Relaxed structures: Fm-3m TiN(100) on P63/mmc Ta4AlC3(0001)

11 cells of TiN(100) on 12 of Ta4AlC3(0001), with [01-2] along [11-20]; the film is strained by +4.2% and −1.6% in the plane and −0.2% along its normal. The learned potential PET-MAD placed the film on the substrate, for up to three pairs of terminations. DFT then relaxed up to 6 Å on each side of the interface, with the rest of the substrate held and the rest of the film rigid, and the same atoms of each slab alone.

The interface (12 Al, 36 C, 66 N, 48 Ta and 66 Ti atoms), relaxed in r2SCAN+rVV10:
228
Lattice="-9.3554 0 0 3.1185 -10.8026 0 0 0 35.84" pbc="T T F"
Al -4.677 -9.907 6.598
Al -1.559 -9.907 6.598
Al 1.56 -9.907 6.598
Al -6.237 -7.206 6.598
Al -3.118 -7.206 6.598
Al 0 -7.206 6.598
Al -7.796 -4.505 6.598
Al -4.677 -4.505 6.598
Al -1.559 -4.505 6.598
Al -6.237 -1.805 6.598
Al -3.118 -1.805 6.598
Al 0 -1.805 6.598
Ta -3.122 -10.799 8.792
Ta -0.004 -10.799 8.792
Ta 3.115 -10.799 8.792
Ta -4.681 -8.098 8.792
Ta -1.563 -8.098 8.792
Ta 1.555 -8.098 8.792
Ta -6.241 -5.397 8.792
Ta -3.122 -5.397 8.792
Ta -0.004 -5.397 8.792
Ta -7.8 -2.697 8.792
Ta -4.681 -2.697 8.792
Ta -1.563 -2.697 8.792
C -6.239 -9.001 9.985
C -3.12 -9.001 9.985
C -0.002 -9.001 9.985
C -4.68 -6.301 9.985
C -1.561 -6.301 9.985
C 1.557 -6.301 9.985
C -6.239 -3.6 9.985
C -3.12 -3.6 9.985
C -0.002 -3.6 9.985
C -7.798 -0.899 9.985
C -4.68 -0.899 9.985
C -1.561 -0.899 9.985
Ta -4.679 -9.903 11.271
Ta -1.56 -9.903 11.271
Ta 1.558 -9.903 11.271
Ta -6.238 -7.203 11.271
Ta -3.12 -7.203 11.271
Ta -0.001 -7.203 11.271
Ta -7.797 -4.502 11.271
Ta -4.679 -4.502 11.271
Ta -1.56 -4.502 11.271
Ta -6.238 -1.802 11.271
Ta -3.12 -1.802 11.271
Ta -0.001 -1.802 11.271
C 3.113 -10.787 12.587
C -4.671 -8.086 12.596
C -1.555 -8.1 12.582
C 1.572 -8.092 12.591
C -6.221 -5.413 12.598
C -3.103 -5.397 12.602
C 0.005 -5.409 12.604
C -7.816 -2.717 12.595
C -4.683 -2.717 12.588
C -1.56 -2.7 12.595
C -6.255 -0.007 12.58
C -3.122 -0.002 12.58
Ta -6.216 -8.994 13.942
Ta -3.097 -9.01 13.916
Ta 0.02 -8.984 13.907
Ta -6.254 -3.606 13.937
Ta -3.129 -3.594 13.943
Ta -7.822 -0.924 13.899
Ta -4.685 -0.889 13.894
Ta -1.56 -0.876 13.934
Ta -4.663 -6.295 13.967
Ta -1.547 -6.325 13.953
Ta 1.587 -6.286 13.959
Ta -0.023 -3.635 13.967
C -1.583 -9.954 15.158
C -4.703 -9.906 15.198
C 1.599 -9.848 15.207
C -3.079 -7.215 15.211
C 0.029 -7.237 15.215
C -4.651 -4.456 15.227
C -1.576 -4.513 15.213
C -6.321 -1.87 15.178
C -3.128 -1.769 15.163
C -0.07 -1.8 15.185
C -6.14 -7.133 15.272
C -7.834 -4.533 15.253
Ta 0.025 -10.726 16.287
Ta -6.377 -0.108 16.288
Ta -1.517 -8.256 16.371
Ta 1.715 -8.048 16.384
Ta -0.04 -5.534 16.44
Ta -7.981 -2.722 16.429
Ta -4.714 -2.57 16.373
Ta -4.544 -8.13 16.479
Ta -3.085 -5.407 16.49
Ta -6.167 -5.248 16.457
Ta -1.679 -2.689 16.468
Ta -0.039 -0.019 16.469
N -7.736 -0.888 17.856
N 1.782 -10.497 18.525
N -1.279 -9.159 18.6
N -4.939 -1.785 18.6
Ti -3.033 -10.022 18.74
N -4.128 -8.317 18.695
N -6.951 -7.452 18.719
N -0.303 -6.313 18.726
N -3.111 -5.45 18.698
N -5.946 -4.603 18.716
N 0.698 -3.484 18.702
N -2.067 -2.612 18.668
Ti -6.029 -9.183 18.844
Ti 0.465 -8.23 18.827
Ti -2.236 -7.252 18.847
Ti -4.056 -3.693 18.839
Ti -6.741 -2.65 18.83
Ti -0.2 -1.605 18.823
Ti -3.109 -0.92 18.777
Ti -5.006 -6.447 18.876
Ti 1.577 -5.498 18.885
Ti -1.207 -4.462 18.873
N -2.993 -10.383 20.787
Ti 1.685 -10.4 20.795
Ti -1.19 -9.346 20.822
Ti -2.193 -2.539 20.843
Ti -5.045 -1.571 20.792
N -3.25 -0.555 20.803
N -5.848 -9.38 20.865
Ti -4.019 -8.402 20.861
N 0.669 -8.428 20.857
Ti -6.869 -7.431 20.902
N -2.157 -7.404 20.885
N -4.989 -6.448 20.896
Ti -0.296 -6.421 20.902
Ti -3.113 -5.465 20.891
N 1.556 -5.46 20.898
Ti -5.951 -4.503 20.898
N -1.245 -4.48 20.891
N -4.074 -3.519 20.878
Ti 0.62 -3.483 20.871
N -6.894 -2.515 20.857
N -0.372 -1.533 20.861
Ti -7.897 -0.566 20.942
Ti -2.963 -10.367 22.915
N 1.698 -10.384 22.944
Ti -5.824 -9.395 22.928
N -1.14 -9.396 22.945
Ti 0.694 -8.44 22.934
Ti -6.925 -2.511 22.936
N -5.089 -1.54 22.944
Ti -0.42 -1.528 22.936
Ti -3.252 -0.574 22.909
N -3.978 -8.413 22.968
N -6.818 -7.435 22.983
Ti -2.14 -7.42 22.956
Ti -4.956 -6.461 22.956
N -0.289 -6.444 22.986
N -3.116 -5.467 22.984
Ti 1.565 -5.47 22.96
N -5.946 -4.489 22.984
Ti -1.282 -4.463 22.958
Ti -4.105 -3.503 22.953
N 0.58 -3.499 22.98
N -2.258 -2.523 22.962
N -7.929 -0.551 22.968
N -2.974 -10.379 25.045
N -5.809 -9.396 25.045
N 0.711 -8.415 25.045
N -2.124 -7.432 25.045
N -4.959 -6.45 25.045
N 1.562 -5.468 25.045
N -1.273 -4.486 25.045
N -4.108 -3.504 25.045
N -6.943 -2.522 25.045
N -0.423 -1.54 25.045
N -3.258 -0.558 25.045
Ti 1.702 -10.376 25.072
Ti -1.133 -9.394 25.072
Ti -3.968 -8.412 25.072
Ti -6.803 -7.43 25.072
Ti -0.283 -6.448 25.072
Ti -3.118 -5.465 25.072
Ti -5.953 -4.484 25.072
Ti 0.567 -3.501 25.072
Ti -2.268 -2.519 25.072
Ti -5.102 -1.537 25.072
Ti -7.937 -0.555 25.072
Ti -2.976 -10.379 27.146
Ti -5.811 -9.397 27.146
Ti 0.709 -8.415 27.146
Ti -2.126 -7.433 27.146
Ti -4.961 -6.451 27.146
Ti 1.56 -5.469 27.146
Ti -1.275 -4.487 27.146
Ti -4.11 -3.505 27.146
Ti -6.945 -2.522 27.146
Ti -0.425 -1.54 27.146
Ti -3.26 -0.558 27.146
N 1.703 -10.379 27.167
N -1.132 -9.397 27.167
N -3.967 -8.415 27.167
N -6.802 -7.433 27.167
N -0.282 -6.451 27.167
N -3.117 -5.469 27.167
N -5.952 -4.487 27.167
N 0.569 -3.505 27.167
N -2.266 -2.523 27.167
N -5.101 -1.541 27.167
N -7.936 -0.559 27.167
Ti 1.703 -10.38 29.137
Ti -1.132 -9.398 29.137
Ti -3.967 -8.415 29.137
Ti -6.802 -7.433 29.137
Ti -0.282 -6.451 29.137
Ti -3.117 -5.469 29.137
Ti -5.951 -4.487 29.137
Ti 0.569 -3.505 29.137
Ti -2.266 -2.523 29.137
Ti -5.101 -1.541 29.137
Ti -7.936 -0.559 29.137
N -2.975 -10.377 29.307
N -5.81 -9.396 29.307
N 0.711 -8.413 29.307
N -2.124 -7.431 29.307
N -4.959 -6.449 29.307
N 1.561 -5.467 29.307
N -1.274 -4.485 29.307
N -4.109 -3.503 29.307
N -6.944 -2.521 29.307
N -0.423 -1.539 29.307
N -3.258 -0.557 29.307

The strained slab of Fm-3m TiN(100) alone (66 N and 66 Ti atoms), relaxed in r2SCAN+rVV10:
132
Lattice="-9.3554 0 0 3.1185 -10.8026 0 0 0 24" pbc="T T F"
N 1.685 -10.619 6.706
N -1.15 -9.637 6.707
N -3.985 -8.654 6.707
N -6.82 -7.673 6.706
N -0.3 -6.69 6.707
N -3.134 -5.708 6.707
N -5.97 -4.726 6.706
N 0.551 -3.744 6.707
N -2.284 -2.762 6.706
N -5.119 -1.78 6.707
N -7.954 -0.798 6.707
Ti -2.992 -10.619 6.871
Ti -5.828 -9.637 6.872
Ti 0.693 -8.656 6.871
Ti -2.141 -7.673 6.872
Ti -4.976 -6.692 6.872
Ti 1.544 -5.709 6.872
Ti -1.292 -4.725 6.872
Ti -4.127 -3.744 6.872
Ti -6.962 -2.763 6.871
Ti -0.441 -1.779 6.872
Ti -3.276 -0.8 6.872
N -2.993 -10.619 8.839
N -5.827 -9.637 8.839
N 0.693 -8.655 8.839
N -2.142 -7.673 8.839
N -4.977 -6.691 8.839
N 1.543 -5.708 8.839
N -1.292 -4.727 8.839
N -4.127 -3.744 8.839
N -6.961 -2.763 8.839
N -0.441 -1.78 8.839
N -3.276 -0.798 8.839
Ti 1.685 -10.618 8.872
Ti -1.15 -9.636 8.872
Ti -3.985 -8.655 8.872
Ti -6.82 -7.672 8.872
Ti -0.299 -6.691 8.872
Ti -3.135 -5.708 8.872
Ti -5.969 -4.727 8.872
Ti 0.551 -3.743 8.872
Ti -2.284 -2.763 8.872
Ti -5.119 -1.779 8.872
Ti -7.953 -0.799 8.872
Ti -2.992 -10.619 10.926
Ti -5.827 -9.636 10.926
Ti 0.693 -8.655 10.926
Ti -2.142 -7.673 10.926
Ti -4.977 -6.69 10.926
Ti 1.544 -5.709 10.926
Ti -1.291 -4.726 10.926
Ti -4.126 -3.745 10.926
Ti -6.961 -2.762 10.926
Ti -0.441 -1.78 10.926
Ti -3.276 -0.798 10.926
N 1.685 -10.619 10.977
N -1.149 -9.637 10.977
N -3.984 -8.655 10.977
N -6.819 -7.673 10.977
N -0.299 -6.691 10.977
N -3.134 -5.709 10.977
N -5.969 -4.727 10.977
N 0.551 -3.745 10.977
N -2.284 -2.763 10.977
N -5.119 -1.78 10.977
N -7.953 -0.799 10.977
N -2.991 -10.62 13.04
N -5.826 -9.638 13.04
N 0.694 -8.656 13.04
N -2.141 -7.674 13.04
N -4.976 -6.692 13.04
N 1.545 -5.71 13.04
N -1.29 -4.728 13.04
N -4.125 -3.745 13.04
N -6.96 -2.763 13.04
N -0.44 -1.781 13.04
N -3.275 -0.799 13.04
Ti 1.685 -10.617 13.067
Ti -1.15 -9.635 13.067
Ti -3.985 -8.653 13.067
Ti -6.82 -7.671 13.067
Ti -0.3 -6.689 13.067
Ti -3.135 -5.707 13.067
Ti -5.97 -4.725 13.067
Ti 0.551 -3.743 13.067
Ti -2.284 -2.761 13.067
Ti -5.119 -1.779 13.067
Ti -7.954 -0.797 13.067
Ti -2.993 -10.62 15.142
Ti -5.828 -9.638 15.142
Ti 0.692 -8.656 15.142
Ti -2.143 -7.674 15.142
Ti -4.978 -6.692 15.142
Ti 1.543 -5.71 15.142
Ti -1.292 -4.728 15.142
Ti -4.127 -3.746 15.142
Ti -6.962 -2.764 15.142
Ti -0.442 -1.782 15.142
Ti -3.277 -0.8 15.142
N 1.686 -10.621 15.162
N -1.149 -9.639 15.162
N -3.984 -8.657 15.162
N -6.819 -7.674 15.162
N -0.298 -6.692 15.162
N -3.134 -5.71 15.162
N -5.968 -4.728 15.162
N 0.552 -3.746 15.162
N -2.283 -2.764 15.162
N -5.118 -1.782 15.162
N -7.953 -0.8 15.162
Ti 1.686 -10.621 17.132
Ti -1.149 -9.639 17.132
Ti -3.984 -8.657 17.132
Ti -6.819 -7.675 17.132
Ti -0.299 -6.693 17.132
Ti -3.134 -5.711 17.132
Ti -5.968 -4.729 17.132
Ti 0.552 -3.746 17.132
Ti -2.283 -2.764 17.132
Ti -5.118 -1.782 17.132
Ti -7.953 -0.8 17.132
N -2.992 -10.619 17.303
N -5.827 -9.637 17.303
N 0.694 -8.655 17.303
N -2.141 -7.673 17.303
N -4.976 -6.691 17.303
N 1.544 -5.708 17.303
N -1.291 -4.726 17.303
N -4.126 -3.744 17.303
N -6.961 -2.762 17.303
N -0.44 -1.78 17.303
N -3.275 -0.798 17.303

The interface (12 Al, 36 C, 66 N, 48 Ta and 66 Ti atoms), relaxed in r2SCAN+rVV10:
228
Lattice="-9.3554 0 0 3.1185 -10.8026 0 0 0 35.84" pbc="T T F"
Ta -6.236 -10.799 6.603
Ta -3.117 -10.799 6.603
Ta 0.001 -10.799 6.603
Ta -4.676 -8.098 6.603
Ta -1.558 -8.098 6.603
Ta 1.56 -8.098 6.603
Ta -6.236 -5.398 6.603
Ta -3.117 -5.398 6.603
Ta 0.001 -5.398 6.603
Ta -7.795 -2.697 6.603
Ta -4.676 -2.697 6.603
Ta -1.558 -2.697 6.603
C -4.675 -9.899 7.805
C -1.557 -9.899 7.805
C 1.562 -9.899 7.805
C -6.234 -7.199 7.805
C -3.116 -7.199 7.805
C 0.003 -7.199 7.805
C -7.794 -4.498 7.805
C -4.675 -4.498 7.805
C -1.557 -4.498 7.805
C -6.234 -1.797 7.805
C -3.116 -1.797 7.805
C 0.003 -1.797 7.805
Ta -6.233 -9 9.087
Ta -3.114 -9 9.087
Ta 0.004 -9 9.087
Ta -4.673 -6.299 9.087
Ta -1.555 -6.299 9.087
Ta 1.563 -6.299 9.087
Ta -6.233 -3.599 9.087
Ta -3.114 -3.599 9.087
Ta 0.004 -3.599 9.087
Ta -7.792 -0.898 9.087
Ta -4.673 -0.898 9.087
Ta -1.555 -0.898 9.087
C -4.676 -8.102 10.413
C -1.557 -8.102 10.413
C 1.561 -8.102 10.413
C -6.235 -5.402 10.413
C -3.116 -5.402 10.413
C 0.002 -5.402 10.413
C -7.794 -2.701 10.413
C -4.676 -2.701 10.413
C -1.557 -2.701 10.413
C -9.353 0 10.413
C -6.235 0 10.413
C -3.116 0 10.413
Ta -4.666 -9.906 11.743
Ta -6.249 -7.214 11.729
Ta -3.113 -7.213 11.716
Ta 0.003 -7.212 11.749
Ta -7.79 -4.5 11.733
Ta -4.681 -4.492 11.716
Ta -1.55 -4.494 11.718
Ta 0.007 -1.794 11.732
Ta -1.561 -9.905 11.78
Ta 1.546 -9.902 11.768
Ta -6.229 -1.797 11.763
Ta -3.118 -1.79 11.752
C -6.27 -8.987 13.029
C -3.104 -9.008 13.042
C -4.699 -6.309 12.958
C -1.555 -6.308 12.978
C 1.553 -6.334 13.017
C -6.21 -3.599 13.011
C -3.123 -3.58 12.99
C 0.018 -3.589 12.989
C -7.763 -0.883 13.025
C -1.578 -0.883 13.038
C -0.004 -9.024 13.079
C -4.66 -0.897 13.063
Ta -3.143 -5.412 14.113
Ta -4.686 -8.093 14.175
Ta -1.564 -8.07 14.245
Ta -6.242 -5.408 14.183
Ta -0.013 -5.397 14.17
Ta -7.787 -2.711 14.185
Ta -1.547 -2.71 14.18
Ta -9.336 0 14.198
Ta -3.096 -10.793 14.304
Ta 1.538 -8.1 14.327
Ta -4.661 -2.721 14.258
Ta -3.12 -0.021 14.375
Al -1.772 -4.641 16.224
Al -3.367 -7.071 16.344
Al -7.739 -4.42 16.295
Al 0.24 -1.816 16.296
Al -4.747 -9.753 16.357
Al -4.712 -4.698 16.364
Al 1.891 -10.173 16.626
Al -1.246 -9.344 16.613
Al -6.342 -7.159 16.57
Al -0.029 -6.587 16.642
Al -5.161 -1.346 16.617
Al -2.409 -2.163 16.722
N 1.737 -10.202 18.602
N -1.099 -9.25 18.56
N -6.704 -7.261 18.591
N -0.205 -6.345 18.642
N -5.119 -1.385 18.567
N -2.274 -2.339 18.688
Ti -3.062 -10.219 18.819
N -3.913 -8.265 18.812
Ti 0.835 -8.244 18.819
Ti -2.127 -7.232 18.831
Ti -4.84 -6.287 18.827
Ti -1.228 -4.355 18.848
N -5.925 -4.311 18.777
Ti -4.081 -3.461 18.832
N 0.576 -3.371 18.811
N -7.919 -0.439 18.789
Ti -3.242 -0.36 18.796
Ti -5.715 -9.24 18.857
Ti -7.729 -5.264 18.853
N -3.055 -5.309 18.867
Ti -6.998 -2.402 18.852
Ti -0.366 -1.402 18.864
N -2.947 -10.221 20.842
Ti 1.724 -10.215 20.822
Ti -1.089 -9.266 20.796
N 0.748 -8.259 20.828
Ti -6.738 -7.278 20.848
Ti -0.222 -6.317 20.837
N -6.913 -2.37 20.847
Ti -2.255 -2.343 20.826
Ti -5.074 -1.377 20.81
N -3.228 -0.41 20.831
N -5.773 -9.244 20.879
Ti -3.917 -8.261 20.879
N -2.079 -7.278 20.859
N -4.91 -6.299 20.881
N -7.754 -5.317 20.881
Ti -3.074 -5.311 20.895
Ti -5.911 -4.349 20.886
N -1.241 -4.332 20.884
N -4.075 -3.358 20.854
Ti 0.594 -3.363 20.895
N -0.397 -1.392 20.891
Ti -7.92 -0.39 20.878
Ti -2.923 -10.249 22.933
Ti -5.773 -9.244 22.945
N -1.094 -9.246 22.95
Ti 0.75 -8.274 22.916
Ti -2.075 -7.306 22.95
Ti -7.757 -5.333 22.948
Ti -4.081 -3.317 22.948
Ti -6.915 -2.368 22.943
Ti -0.409 -1.374 22.943
Ti -3.238 -0.387 22.92
N 1.734 -10.222 22.961
N -3.927 -8.267 22.987
N -6.766 -7.282 22.97
Ti -4.926 -6.297 22.96
N -0.243 -6.306 22.968
N -3.08 -5.317 22.997
N -5.917 -4.33 22.987
Ti -1.234 -4.339 22.952
N 0.602 -3.354 22.993
N -2.24 -2.364 22.969
N -5.07 -1.388 22.955
N -7.903 -0.407 22.987
N -2.939 -10.228 25.047
N -5.774 -9.246 25.047
N 0.746 -8.264 25.047
N -2.089 -7.282 25.047
N -4.924 -6.3 25.047
N -7.759 -5.318 25.047
N -1.238 -4.336 25.047
N -4.073 -3.354 25.047
N -6.908 -2.372 25.047
N -0.388 -1.39 25.047
N -3.223 -0.408 25.047
Ti 1.736 -10.226 25.074
Ti -1.099 -9.243 25.074
Ti -3.933 -8.261 25.074
Ti -6.768 -7.279 25.074
Ti -0.248 -6.297 25.074
Ti -3.083 -5.315 25.074
Ti -5.918 -4.333 25.074
Ti 0.603 -3.351 25.074
Ti -2.232 -2.369 25.074
Ti -5.067 -1.387 25.074
Ti -7.902 -0.405 25.074
Ti -2.941 -10.229 27.148
Ti -5.776 -9.247 27.148
Ti 0.744 -8.265 27.148
Ti -2.091 -7.283 27.148
Ti -4.926 -6.301 27.148
Ti -7.761 -5.318 27.148
Ti -1.24 -4.336 27.148
Ti -4.075 -3.354 27.148
Ti -6.91 -2.372 27.148
Ti -0.39 -1.39 27.148
Ti -3.225 -0.408 27.148
N 1.738 -10.229 27.169
N -1.097 -9.247 27.169
N -3.932 -8.265 27.169
N -6.767 -7.283 27.169
N -0.247 -6.301 27.169
N -3.082 -5.319 27.169
N -5.916 -4.337 27.169
N 0.604 -3.355 27.169
N -2.231 -2.373 27.169
N -5.066 -1.391 27.169
N -7.901 -0.409 27.169
Ti 1.738 -10.229 29.139
Ti -1.097 -9.247 29.139
Ti -3.932 -8.265 29.139
Ti -6.767 -7.283 29.139
Ti -0.247 -6.301 29.139
Ti -3.082 -5.319 29.139
Ti -5.917 -4.337 29.139
Ti 0.604 -3.355 29.139
Ti -2.231 -2.373 29.139
Ti -5.066 -1.391 29.139
Ti -7.901 -0.409 29.139
N -2.94 -10.227 29.309
N -5.775 -9.245 29.309
N 0.746 -8.263 29.309
N -2.089 -7.281 29.309
N -4.924 -6.299 29.309
N -7.759 -5.317 29.309
N -1.239 -4.335 29.309
N -4.074 -3.353 29.309
N -6.909 -2.371 29.309
N -0.388 -1.389 29.309
N -3.223 -0.407 29.309
